Relaxed structures from a DFT study of H at the Σ3 (112)[1-10] symmetric tilt grain boundary in fcc Rh

They can include metastable forms and reference structures, such as a clean host or a free molecule. Learned potentials proposed many of the starting structures, and made any amorphous part.

A bicrystal and its third vector (HRh128), relaxed in r2SCAN:
129
Lattice="5.3749 6.5829 -0.0054 -5.3749 6.5829 -0.0051 -0.0006 -0.0201 25.2653" pbc="T T T"
Rh 0.67 1.584 0.535
Rh -2.017 8.167 0.534
Rh 0.67 8.168 0.534
Rh 3.358 8.168 0.534
Rh 2.014 6.038 1.346
Rh -3.361 6.037 1.352
Rh -0.673 6.037 1.352
Rh 4.702 6.037 1.352
Rh -2.017 3.815 1.976
Rh 0.67 3.815 1.97
Rh -2.017 10.398 1.971
Rh 0.671 10.398 1.971
Rh -0.673 1.646 2.821
Rh -3.361 8.229 2.811
Rh -0.673 8.229 2.816
Rh 2.014 8.229 2.815
Rh 0.671 6.027 3.644
Rh 3.358 6.027 3.649
Rh -4.705 6.027 3.651
Rh -2.017 6.027 3.651
Rh -0.673 3.836 4.339
Rh 2.014 3.837 4.334
Rh -0.673 10.419 4.334
Rh 2.014 10.419 4.334
Rh 0.67 1.65 5.149
Rh -2.017 8.233 5.149
Rh 0.671 8.233 5.15
Rh 3.358 8.233 5.151
Rh -3.36 6.04 5.961
Rh -0.671 6.039 5.958
Rh 2.014 6.038 5.956
Rh 4.7 6.039 5.959
Rh -2.017 3.836 6.669
Rh 0.67 3.835 6.662
Rh -2.017 10.418 6.663
Rh 0.671 10.418 6.663
Rh -0.673 1.642 7.479
Rh -3.361 8.227 7.468
Rh -0.673 8.224 7.473
Rh 2.014 8.225 7.473
Rh -4.707 6.042 8.284
Rh -2.014 6.042 8.283
Rh 0.67 6.04 8.286
Rh 3.357 6.04 8.29
Rh -0.674 3.85 8.978
Rh 2.014 3.85 8.972
Rh -0.673 10.432 8.972
Rh 2.014 10.433 8.974
Rh 0.665 1.652 9.807
Rh -2.013 8.233 9.806
Rh 0.671 8.225 9.81
Rh 3.355 8.225 9.809
Rh -3.361 6.034 10.624
Rh -0.675 6.057 10.662
Rh 2.014 6.056 10.658
Rh 4.699 6.058 10.659
Rh -2.009 3.824 11.274
Rh 0.667 3.841 11.266
Rh -2.014 10.423 11.264
Rh 0.66 10.406 11.27
Rh -0.682 1.705 12.105
Rh -3.357 8.329 12.106
Rh -0.671 8.284 12.1
Rh 2.014 8.282 12.102
H -3.621 6.536 12.348
Rh -3.356 4.909 13.192
Rh -0.671 4.954 13.179
Rh 2.014 4.953 13.173
Rh -0.679 11.531 13.174
Rh -4.717 7.099 13.994
Rh -2.003 7.097 13.998
Rh 0.672 7.09 13.976
Rh 3.354 7.09 13.977
Rh -0.676 2.725 14.621
Rh 2.014 2.729 14.627
Rh -0.673 9.307 14.616
Rh 2.013 9.297 14.634
Rh -2.015 4.892 15.471
Rh 0.67 4.896 15.458
Rh 3.358 4.897 15.463
Rh 0.668 11.474 15.466
Rh -3.361 7.095 16.286
Rh -0.675 7.093 16.286
Rh 2.013 7.092 16.287
Rh 4.701 7.093 16.284
Rh -2.017 2.701 16.989
Rh 0.669 2.704 16.981
Rh -2.018 9.287 16.982
Rh 0.669 9.284 16.984
Rh -3.361 4.89 17.8
Rh -0.673 4.889 17.801
Rh 2.013 4.89 17.795
Rh -0.675 11.473 17.795
Rh -4.707 7.084 18.594
Rh -2.017 7.084 18.6
Rh 0.669 7.083 18.597
Rh 3.356 7.083 18.599
Rh -0.675 2.704 19.316
Rh 2.013 2.705 19.31
Rh -0.674 9.287 19.311
Rh 2.013 9.287 19.311
Rh -2.018 4.898 20.122
Rh 0.67 4.898 20.117
Rh 3.356 4.898 20.122
Rh 0.669 11.481 20.116
Rh -3.362 7.084 20.924
Rh -0.674 7.085 20.929
Rh 2.013 7.084 20.932
Rh 4.7 7.085 20.929
Rh -2.018 2.691 21.626
Rh 0.67 2.691 21.621
Rh -2.019 9.274 21.621
Rh 0.669 9.274 21.62
Rh 2.013 4.894 22.45
Rh -0.675 11.477 22.449
Rh -3.362 4.894 22.455
Rh -0.674 4.894 22.455
Rh -4.706 7.064 23.289
Rh -2.018 7.064 23.293
Rh 0.67 7.064 23.294
Rh 3.356 7.064 23.295
Rh -0.675 2.704 23.924
Rh 2.013 2.704 23.918
Rh -0.675 9.287 23.918
Rh 2.013 9.287 23.918
Rh -2.018 4.835 24.736
Rh 0.669 4.834 24.731
Rh 3.357 4.834 24.736
Rh 0.669 11.417 24.731
